Relaxed structures: R-3m MgCN2(01-12) on P-3m1 CaMg2N2(10-11)

4 cells of MgCN2(01-12) on 3 of CaMg2N2(10-11), with [4-3-11] along [1-10-1]; the film is strained by +4.3% and +4.3% in the plane and −2.8% along its normal. The learned potential PET-MAD placed the film on the substrate, for up to three pairs of terminations. DFT then relaxed up to 6 Å on each side of the interface, with the rest of the substrate held and the rest of the film rigid, and the same atoms of each slab alone.

The interface (28 C, 21 Ca, 70 Mg and 98 N atoms), relaxed in r2SCAN+rVV10:
217
Lattice="-5.2847 -6.768 0 5.2847 -6.768 0 0 0 50.4" pbc="T T F"
Mg -0.004 -11.191 7.485
Mg -1.765 -4.423 7.485
Mg 1.758 -4.423 7.485
N -1.764 -10.236 8.021
N 1.759 -10.236 8.021
N -0.002 -3.468 8.021
Ca -3.519 -8.189 8.124
Ca 0.004 -8.189 8.124
Ca 3.527 -8.189 8.124
N -0.003 -13.154 8.456
N -1.765 -6.386 8.456
N 1.759 -6.386 8.456
Mg -3.527 -5.447 9.115
Mg -0.004 -5.446 9.115
Mg 3.519 -5.446 9.115
Mg -1.762 -9.741 10.07
Mg 1.762 -9.741 10.07
Mg 0 -2.973 10.07
N -3.523 -8.79 10.736
N 0 -8.79 10.736
N 3.524 -8.79 10.736
Ca -1.762 -6.901 10.938
Ca 1.761 -6.901 10.938
Ca -0.001 -0.133 10.938
N -3.523 -4.982 11.15
N 0 -4.982 11.15
N 3.523 -4.982 11.15
Mg 0 -10.79 11.769
Mg -1.762 -4.022 11.769
Mg 1.761 -4.022 11.769
Mg -3.523 -8.36 12.816
Mg 0 -8.36 12.816
Mg 3.523 -8.36 12.816
N -1.762 -7.403 13.472
N 1.762 -7.403 13.472
N 0 -0.635 13.472
Ca -3.523 -5.502 13.651
Ca 0 -5.502 13.651
Ca 3.523 -5.502 13.651
N 0 -10.368 13.83
N -1.762 -3.6 13.83
N 1.762 -3.6 13.83
Mg -1.762 -9.412 14.486
Mg 1.762 -9.412 14.486
Mg 0 -2.644 14.486
Mg -1.762 -6.985 15.539
Mg 1.762 -6.985 15.539
Mg 0 -0.217 15.539
N -3.523 -6.028 16.196
N 0 -6.028 16.196
N 3.523 -6.028 16.196
Ca 0 -10.894 16.375
Ca -1.762 -4.127 16.375
Ca 1.762 -4.126 16.375
N -1.762 -8.993 16.554
N 1.762 -8.993 16.554
N 0 -2.225 16.554
Mg -3.523 -8.036 17.21
Mg 0 -8.036 17.21
Mg 3.523 -8.036 17.21
Mg -3.523 -5.609 18.263
Mg 0 -5.609 18.263
Mg 3.523 -5.609 18.263
N 0 -11.42 18.919
N -1.762 -4.652 18.919
N 1.762 -4.652 18.919
Ca -1.762 -9.519 19.098
Ca 1.762 -9.519 19.098
Ca 0 -2.751 19.098
N -3.523 -7.617 19.277
N 0 -7.617 19.277
N 3.523 -7.617 19.277
Mg 0 -13.429 19.933
Mg -1.762 -6.661 19.933
Mg 1.762 -6.661 19.933
Mg 0.025 -10.996 20.981
Mg -1.76 -4.257 21.02
Mg 1.733 -4.229 20.978
N -1.765 -10.017 21.544
N 1.761 -10.055 21.647
N 0.001 -3.291 21.651
Ca 3.514 -8.166 21.809
Ca -3.535 -8.095 21.796
Ca 0.014 -8.104 21.805
N 0.014 -13.023 22.006
N 1.742 -6.261 22.003
N -1.759 -6.242 22.065
Mg 3.515 -5.305 22.578
Mg -3.53 -5.303 22.751
Mg 0.014 -5.308 22.757
Mg -1.783 -9.59 23.547
Mg 1.744 -9.577 23.685
Mg 0.018 -2.786 23.665
N 3.521 -8.682 24.251
N -3.531 -8.631 24.337
N -0.003 -8.639 24.34
N 3.49 -4.8 24.535
Ca 1.859 -6.812 24.606
Ca 5.195 -6.796 24.588
Ca -1.753 -6.928 24.727
N 0.087 -4.859 24.915
N -3.603 -4.818 24.878
Mg -0.14 -10.582 25.19
Mg 1.868 -3.792 25.239
Mg -1.747 -3.822 25.292
N 4.51 -6.848 27.112
Mg 0.34 -5.201 27.147
N -0.912 -6.95 27.201
N -0.768 -10.281 27.268
C 3.294 -6.869 27.257
N -0.915 -3.376 27.336
C -1.98 -10.262 27.402
Mg 0.548 -8.529 27.395
N 2.06 -6.889 27.409
Mg 0.746 -11.97 27.463
C -2.084 -6.938 27.515
N 2.067 -3.47 27.511
Mg 0.568 -1.774 27.456
C -2.095 -3.361 27.634
N 1.975 -10.163 27.838
N -3.287 -6.914 27.786
N 0.415 -5.19 29.447
N 0.414 -11.964 29.618
N 0.41 -8.485 29.585
N 0.419 -1.829 29.604
Mg 1.856 -6.83 29.828
Mg 1.84 -3.515 29.848
C -0.774 -11.943 29.909
Mg 1.821 -10.212 29.937
C -0.768 -8.516 29.92
Mg -3.43 -6.881 29.928
C -0.744 -5.169 29.859
C -0.763 -1.78 29.931
N -1.953 -8.556 30.249
N 3.316 -5.152 30.212
N 3.337 -8.494 30.253
N -1.91 -5.145 30.252
N 1.606 -10.298 32.001
N -3.679 -6.914 32.001
N 1.606 -6.914 32.001
N 1.606 -3.53 32.001
C 0.465 -10.159 32.435
Mg -2.175 -8.472 32.432
Mg 3.109 -8.472 32.432
C -4.819 -6.775 32.435
C 0.465 -6.775 32.435
Mg -2.175 -5.088 32.432
Mg 3.109 -5.088 32.432
C 0.465 -3.391 32.435
N -0.676 -10.021 32.868
N -0.676 -6.637 32.868
N 4.609 -6.637 32.868
N -0.676 -3.253 32.868
N -2.596 -8.606 34.536
N 2.689 -8.606 34.536
N -2.596 -5.222 34.536
N 2.689 -5.222 34.536
Mg -1.092 -10.164 34.968
C -3.736 -8.467 34.971
C 1.549 -8.467 34.971
Mg -1.092 -6.78 34.968
Mg 4.193 -6.78 34.968
C -3.736 -5.083 34.971
C 1.549 -5.083 34.971
Mg -1.092 -3.396 34.968
N 0.407 -11.713 35.404
N 0.407 -8.329 35.404
N 0.407 -4.945 35.404
N 0.407 -1.561 35.404
N -1.512 -10.298 37.072
N -1.512 -6.914 37.072
N 3.773 -6.914 37.072
N -1.512 -3.53 37.072
Mg -0.009 -11.856 37.503
C 2.632 -10.159 37.507
Mg -0.009 -8.472 37.503
C -2.652 -6.775 37.507
C 2.632 -6.775 37.507
Mg -0.008 -5.088 37.503
C 2.632 -3.391 37.507
Mg -0.009 -1.704 37.503
N 1.491 -10.021 37.94
N -3.794 -6.637 37.94
N 1.491 -6.637 37.94
N 1.491 -3.253 37.94
N -0.252 -11.792 39.682
N -0.252 -8.408 39.682
N -0.252 -5.024 39.682
N -0.252 -1.64 39.682
C -1.434 -8.39 40.01
C 3.851 -8.39 40.01
C -1.434 -5.006 40.01
C 3.851 -5.006 40.01
Mg 1.217 -10.077 40.07
Mg -4.068 -6.693 40.07
Mg 1.217 -6.693 40.07
Mg 1.217 -3.309 40.07
N -2.615 -8.371 40.331
N 2.67 -8.371 40.331
N -2.615 -4.987 40.331
N 2.67 -4.987 40.331
N 1.071 -10.08 42.308
N -4.214 -6.696 42.308
N 1.071 -6.696 42.308
N 1.071 -3.312 42.308
Mg -2.715 -8.379 42.458
Mg 2.57 -8.379 42.458
Mg -2.715 -4.995 42.458
Mg 2.57 -4.995 42.458
C -0.148 -10.075 42.567
C -0.148 -6.691 42.567
C 5.137 -6.691 42.567
C -0.148 -3.307 42.567
N -1.346 -10.071 42.772
N -1.346 -6.687 42.772
N 3.939 -6.687 42.772
N -1.346 -3.303 42.772

The strained slab of R-3m MgCN2(01-12) alone (28 C, 28 Mg and 56 N atoms), relaxed in r2SCAN+rVV10:
112
Lattice="-5.2847 -6.768 0 5.2847 -6.768 0 0 0 28.8" pbc="T T F"
N -0.925 -10.252 6.595
N -0.925 -6.868 6.595
N 4.36 -6.869 6.595
N -0.925 -3.485 6.595
C -2.126 -10.25 6.804
C -2.126 -6.865 6.804
C 3.159 -6.865 6.804
C -2.126 -3.482 6.804
Mg 0.449 -11.943 6.928
Mg 0.449 -8.559 6.928
Mg 0.449 -5.175 6.928
Mg 0.449 -1.791 6.928
N 1.938 -10.247 7.056
N -3.346 -6.863 7.056
N 1.938 -6.863 7.056
N 1.938 -3.479 7.056
N 0.349 -11.947 9.042
N 0.349 -8.562 9.042
N 0.349 -5.178 9.042
N 0.349 -1.794 9.042
Mg 1.804 -10.243 9.304
Mg -3.48 -6.859 9.304
Mg 1.804 -6.859 9.304
Mg 1.804 -3.475 9.304
C -0.835 -11.93 9.361
C -0.835 -8.546 9.361
C -0.835 -5.162 9.361
C -0.835 -1.778 9.361
N -2.022 -8.529 9.678
N 3.263 -8.529 9.678
N -2.022 -5.145 9.678
N 3.263 -5.145 9.678
N 1.535 -10.295 11.432
N -3.75 -6.911 11.432
N 1.535 -6.911 11.432
N 1.535 -3.527 11.432
C 0.395 -10.157 11.866
Mg -2.246 -8.47 11.863
Mg 3.039 -8.469 11.863
C -4.89 -6.773 11.866
C 0.395 -6.773 11.866
Mg -2.246 -5.085 11.863
Mg 3.039 -5.085 11.863
C 0.395 -3.389 11.866
N -0.747 -10.019 12.3
N -0.747 -6.635 12.3
N 4.538 -6.635 12.3
N -0.747 -3.251 12.3
N -2.666 -8.603 13.968
N 2.619 -8.603 13.968
N -2.666 -5.219 13.968
N 2.619 -5.219 13.968
Mg -1.163 -10.162 14.399
C -3.807 -8.465 14.402
C 1.478 -8.465 14.402
Mg -1.163 -6.777 14.399
Mg 4.122 -6.777 14.399
C -3.807 -5.081 14.402
C 1.478 -5.081 14.402
Mg -1.163 -3.393 14.399
N 0.337 -11.711 14.835
N 0.337 -8.327 14.835
N 0.337 -4.943 14.835
N 0.337 -1.559 14.835
N -1.583 -10.295 16.503
N -1.583 -6.911 16.503
N 3.702 -6.911 16.503
N -1.583 -3.527 16.503
Mg -0.079 -11.853 16.935
C 2.562 -10.157 16.938
Mg -0.079 -8.47 16.935
C -2.723 -6.773 16.938
C 2.562 -6.773 16.938
Mg -0.079 -5.085 16.935
C 2.562 -3.389 16.938
Mg -0.079 -1.701 16.935
N 1.42 -10.019 17.371
N -3.864 -6.635 17.371
N 1.42 -6.635 17.371
N 1.42 -3.251 17.371
N -0.323 -11.79 19.114
N -0.323 -8.406 19.114
N -0.323 -5.022 19.114
N -0.323 -1.638 19.114
C -1.505 -8.388 19.441
C 3.78 -8.388 19.441
C -1.505 -5.004 19.441
C 3.78 -5.004 19.441
Mg 1.146 -10.075 19.501
Mg -4.139 -6.691 19.501
Mg 1.146 -6.691 19.501
Mg 1.146 -3.307 19.501
N -2.685 -8.369 19.762
N 2.6 -8.369 19.762
N -2.685 -4.985 19.762
N 2.6 -4.985 19.762
N 1 -10.078 21.739
N -4.285 -6.694 21.739
N 1 -6.694 21.739
N 1 -3.31 21.739
Mg -2.785 -8.377 21.889
Mg 2.499 -8.377 21.889
Mg -2.785 -4.993 21.889
Mg 2.499 -4.993 21.889
C -0.218 -10.073 21.998
C -0.218 -6.689 21.998
C 5.067 -6.689 21.998
C -0.218 -3.305 21.998
N -1.416 -10.069 22.203
N -1.416 -6.685 22.203
N 3.868 -6.685 22.203
N -1.416 -3.301 22.203
